Relaxed surfaces of SrNdRuCrO6 (P21)

Miller indices refer to the conventional cell with roughly a = 5.6 Å, b = 5.5 Å, c = 7.7 Å, beta = 89.4°. A slab's termination, or an adsorbate's site, needn't be the most stable one. Unless it was free, the lattice is the bulk crystal's, which may come from another functional.

A (001) slab (4 Cr, 4 Nd, 24 O, 4 Ru and 4 Sr atoms), relaxed in r2SCAN with the first 15 atoms held:
40
Lattice="5.5292 0 0 0 5.5536 0 0 0 29.253" pbc="T T F"
O 1.723 5.209 13.247
O 1.069 2.466 13.337
Ru 2.773 1.381 13.533
Ru 0.009 4.172 13.527
O 3.834 3.087 13.722
O 4.488 0.345 13.813
O 2.397 1.36 15.449
O 0.297 4.102 15.44
Nd 5.514 1.608 15.545
Sr 2.792 4.325 15.527
O 4.308 0.176 17.111
O 4.097 2.888 17.147
Cr 2.788 1.411 17.373
Cr 0.024 4.221 17.367
O 1.332 2.744 17.593
O 2.461 1.348 7.701
O 0.223 3.923 7.684
Sr 2.759 4.241 7.88
Nd 0.178 1.583 8.064
O 4.359 0.155 9.394
O 4.03 2.889 9.519
Cr 2.818 1.343 9.635
Cr 0.005 4.157 9.63
O 1.271 2.611 9.887
O 1.585 5.345 9.852
Nd 2.751 3.917 11.531
Sr 0.028 1.198 11.58
O 3.049 1.439 11.617
O 5.17 4.217 11.613
O 1.541 5.463 17.652
Nd 2.693 4.061 19.239
Sr 0.073 1.347 19.273
O 3.17 1.611 19.284
O 5.065 4.315 19.289
O 1.414 2.77 20.868
O 1.484 5.467 20.851
Ru 2.875 1.379 21.17
Ru 5.485 4.171 21.175
O 4.194 0.106 21.51
O 4.169 2.883 21.505

A (100) slab (4 Cr, 4 Nd, 24 O, 4 Ru and 4 Sr atoms), relaxed in r2SCAN:
40
Lattice="5.5292 0 0 0 7.6806 0 0 0 26.3484" pbc="T T F"
O 4.465 4.12 8.011
O 4.407 7.483 7.961
Sr 5.48 2.003 8.674
O 2.347 5.764 8.889
Ru 2.819 7.676 8.893
O 2.981 1.976 8.96
Cr 2.95 3.934 9.041
Nd 5.483 5.736 9.249
O 1.166 0.29 10.079
O 1.197 3.619 10.177
O 3.942 4.063 10.624
O 3.929 7.417 10.688
Nd 2.667 1.991 11.447
O 0.324 5.776 11.693
Ru 0.019 0.013 11.794
O 5.136 1.918 11.807
Cr 0.027 3.847 11.795
Sr 2.79 5.72 12.006
O 1.763 0.285 12.841
O 1.62 3.543 12.932
O 4.385 4.138 13.418
O 4.528 7.396 13.508
Sr 0.026 1.961 14.343
O 2.371 5.763 14.542
Cr 2.792 3.834 14.554
Ru 2.784 7.668 14.555
O 3.088 1.904 14.656
Nd 5.432 5.689 14.901
O 1.164 0.264 15.661
O 1.178 3.617 15.725
O 3.962 4.061 16.171
O 3.93 7.391 16.27
Nd 2.718 1.944 17.1
Cr 0.185 3.746 17.308
O 0.216 5.705 17.389
Ru 0.054 0.005 17.456
O 5.111 1.916 17.46
Sr 2.715 5.677 17.673
O 1.701 3.561 18.338
O 1.642 0.198 18.389

A (11-2) slab (8 Cr, 8 Nd, 48 O, 8 Ru and 8 Sr atoms), relaxed in r2SCAN with the first 32 atoms held:
80
Lattice="7.8368 0 0 0.0899 11.0121 0 0 0 26.1983" pbc="T T F"
O 1.039 10.514 11.526
O 4.929 4.464 11.577
Nd 0.856 1.986 11.708
Sr 4.787 2.05 11.746
Ru 2.958 4.917 11.745
Cr 6.904 10.426 11.748
Ru 6.886 4.92 11.756
Nd 1.185 7.827 11.769
Sr 5.031 7.806 11.773
Cr 3.009 10.439 11.768
O 1.014 5.459 11.882
O 4.956 10.39 12.079
O 2.722 1.006 12.939
O 7.144 8.86 12.908
O 7.167 3.403 12.954
O 3.419 6.45 12.973
O 2.732 9.173 13.226
O 6.937 0.668 13.283
O 2.804 3.765 13.293
O 6.411 6.12 13.314
O 4.885 2.31 14.259
O 1.028 7.272 14.309
Nd 4.792 4.794 14.441
Cr 2.913 2.222 14.481
Cr 6.855 2.235 14.501
Sr 0.886 4.858 14.479
Ru 2.985 7.728 14.489
Ru 6.893 7.725 14.478
Sr 1.13 10.614 14.506
Nd 5.12 10.635 14.502
O 4.949 8.267 14.614
O 0.965 2.186 14.811
O 6.673 0.426 7.99
O 6.82 5.955 8.05
O 3.072 9.337 8.029
O 2.963 3.899 8.051
O 4.974 2.469 8.737
O 4.967 7.703 8.905
Ru 6.847 1.96 8.994
Sr 1.034 5.052 9.026
Nd 4.924 10.231 9.027
Sr 1.062 10.325 8.97
Ru 3.01 2.354 9.056
Nd 5.062 4.938 9.062
Cr 6.878 7.466 9.133
Cr 3.035 7.828 9.085
O 1.03 7.643 9.239
O 1.009 1.794 9.262
O 7.037 3.727 10.058
O 3.292 0.624 10.159
O 3.17 6.076 10.169
O 6.767 9.245 10.155
O 6.74 6.468 10.646
O 6.686 1.047 10.676
O 2.398 3.399 10.656
O 3.078 8.83 10.659
O 3.18 0.591 15.53
O 6.68 3.859 15.546
O 3.197 6.16 15.594
O 7.41 9.229 15.615
O 6.588 0.976 16.007
O 2.997 3.417 16.093
O 6.775 6.575 16.07
O 2.589 8.932 16.125
O 4.934 10.15 17.046
Cr 6.827 4.811 17.14
O 0.984 5.057 17.086
Cr 2.976 5.192 17.15
Nd 0.959 7.555 17.135
Nd 1.022 2.34 17.164
Ru 6.925 10.327 17.174
Ru 2.974 10.664 17.197
Sr 4.938 2.367 17.283
Sr 4.847 7.685 17.317
O 0.988 10.969 17.27
O 4.904 4.972 17.351
O 7.046 3.283 18.147
O 2.994 1.155 18.246
O 2.797 6.718 18.194
O 7.123 8.822 18.248

A (112) slab (8 Cr, 8 Nd, 48 O, 8 Ru and 8 Sr atoms), relaxed in r2SCAN with the first 32 atoms held:
80
Lattice="7.8368 0 0 0.0208 10.9333 0 0 0 26.2819" pbc="T T F"
O 0.959 3.665 11.342
Nd 0.822 0.794 11.614
Sr 4.752 0.755 11.678
Ru 2.916 3.476 11.795
Ru 6.824 3.487 11.791
O 0.952 8.621 11.752
Cr 6.841 8.931 11.807
Cr 2.899 8.951 11.794
Nd 1.116 6.193 11.948
Sr 4.962 6.189 11.927
O 4.871 9.171 11.887
O 4.88 3.34 12.331
O 2.441 1.894 12.962
O 7.075 5.034 12.958
O 3.023 7.39 13.017
O 7.153 10.453 13.006
O 7.285 2.229 13.3
O 2.662 4.71 13.265
O 6.644 7.728 13.362
O 2.79 10.107 13.361
O 4.894 0.876 14.095
Sr 0.872 8.899 14.43
Nd 4.778 8.938 14.367
Ru 2.923 0.698 14.544
Ru 6.852 0.687 14.547
O 4.887 5.832 14.504
Cr 6.835 6.162 14.547
Cr 2.94 6.142 14.559
O 0.97 6.382 14.64
Sr 1.06 3.4 14.68
Nd 5.051 3.404 14.701
O 0.979 0.551 15.083
O 6.593 2.458 8.007
O 2.825 4.562 7.98
O 6.804 7.968 8.094
O 2.991 9.935 8.119
O 4.887 6.148 8.57
Sr 0.758 3.534 8.876
Nd 4.791 3.491 8.926
O 4.852 0.6 9.003
Cr 2.884 0.549 9.098
O 0.922 0.928 9.133
Cr 6.763 0.957 9.091
Ru 2.911 6.071 9.061
Ru 6.698 6.41 9.08
Sr 1.013 8.935 9.149
Nd 4.891 9.084 9.149
O 0.945 6.22 9.498
O 6.426 4.622 10.134
O 3.149 2.309 10.223
O 3.176 7.758 10.19
O 6.882 10.136 10.213
O 3.424 4.965 10.615
O 6.695 1.915 10.674
O 2.724 10.558 10.716
O 6.817 7.242 10.801
O 3.135 2.294 15.629
O 6.953 4.54 15.629
O 3.155 7.819 15.596
O 6.34 10.098 15.663
O 6.635 1.901 16.046
O 2.769 4.982 16.189
O 6.673 7.338 16.154
O 3.274 10.47 16.195
O 1.021 8.765 16.952
Nd 0.919 6.215 17.091
Cr 2.959 3.206 17.248
Cr 6.908 3.582 17.231
O 0.97 3.081 17.262
O 4.912 3.529 17.311
Ru 3.077 8.696 17.336
Ru 6.87 9.012 17.272
Nd 1.219 0.64 17.381
Sr 4.89 6.047 17.37
Sr 4.99 0.708 17.531
O 4.913 8.876 17.777
O 7.098 5.109 18.213
O 2.97 1.696 18.339
O 2.755 7.176 18.324
O 7.159 10.54 18.302

A (010) slab (4 Cr, 4 Nd, 24 O, 4 Ru and 4 Sr atoms, net moment 2 μB), relaxed in r2SCAN with the first 16 atoms held:
40
Lattice="5.5536 0 0 0.0781 7.6802 0 0 0 26.3676" pbc="T T F"
O 1.36 1.919 11.378
Nd 4.024 5.665 11.731
Ru 1.381 0.003 11.755
Sr 4.325 1.998 11.774
Cr 1.411 3.843 11.77
O 1.53 5.77 12.043
O 3.087 0.192 12.815
O 2.888 3.617 13.078
O 0.176 3.581 13.289
O 0.345 0.283 13.469
O 4.272 5.761 14.143
Nd 1.608 2.015 14.496
Cr 4.221 3.837 14.534
Sr 1.307 5.683 14.538
Ru 4.251 7.677 14.519
O 4.102 1.91 14.808
O 0.476 0.196 8.023
O 0.527 3.582 8.063
O 4.4 5.727 8.732
Sr 1.531 5.684 8.761
Nd 1.71 1.911 9.036
Ru 4.521 7.611 9.004
O 4.144 1.927 9.138
Cr 4.545 3.828 9.057
O 2.649 7.411 10.141
O 2.749 4.025 10.25
O 5.416 4.107 10.662
O 5.274 7.5 10.841
O 2.644 7.356 15.593
O 2.673 4.098 15.737
O 5.437 3.968 16.083
O 5.376 7.549 16.201
O 1.485 1.934 17.045
Nd 4.08 5.675 17.189
Cr 1.608 3.881 17.257
Ru 1.507 7.646 17.349
Sr 4.185 1.953 17.367
O 1.183 5.733 17.568
O 3.135 3.918 18.311
O 3.1 7.61 18.303

A (110) slab (6 Cr, 6 Nd, 36 O, 6 Ru and 6 Sr atoms), relaxed in r2SCAN with the first 20 atoms held:
60
Lattice="7.6806 0 0 -0.0565 7.8366 0 0 0 25.9497" pbc="T T F"
Nd 5.649 3.065 11.678
O 4.098 1.187 11.845
O 7.394 1.458 11.83
O 0.167 4.454 11.825
O 3.589 4.806 11.847
Sr 5.639 6.971 11.75
Sr 1.985 2.855 11.948
Nd 1.975 6.701 11.959
O 7.457 6.842 13.349
O 1.933 0.741 13.494
O 5.747 4.592 13.562
O 4.035 6.862 13.701
Ru 0.017 0.978 13.79
Cr 3.857 0.995 13.794
Ru -0.017 4.886 13.8
Cr 3.824 4.89 13.817
O 1.895 5.153 13.941
O 3.582 2.941 14.001
O 5.785 1.118 14.058
O 0.287 2.924 14.271
O 0.211 0.872 7.834
O 3.592 1.031 7.846
O 4.021 5.053 7.847
Sr 5.555 2.851 7.9
O 7.45 5.195 7.868
Sr 1.864 6.797 8.11
Nd 1.856 2.61 8.229
Nd 5.655 6.653 8.196
O 7.223 2.961 9.542
O 5.709 0.618 9.63
O 1.883 4.523 9.585
O 4.071 2.945 9.775
Cr 3.759 4.886 9.849
Cr 3.83 0.977 9.88
Ru 7.646 0.98 9.875
Ru -0.027 4.891 9.857
O 3.502 6.849 9.986
O 1.93 1.292 10.055
O 5.692 5.19 10.067
O 0.373 6.825 10.198
O 0.129 0.433 15.633
O 3.682 0.924 15.739
O 4.045 5.007 15.741
O 7.413 5.434 15.679
Sr 5.709 2.997 15.807
Nd 5.556 6.978 15.844
Sr 2.005 6.815 15.924
Nd 2.115 2.924 16.006
O 0.042 2.916 17.273
O 5.799 0.958 17.469
O 1.933 4.847 17.475
Ru 0.055 0.944 17.611
Cr 3.879 0.99 17.603
O 3.881 2.96 17.569
Ru -0.028 4.943 17.588
Cr 3.907 4.92 17.609
O 3.903 6.877 17.609
O 1.962 1.074 17.707
O 5.789 4.925 17.781
O 0.039 6.906 17.959
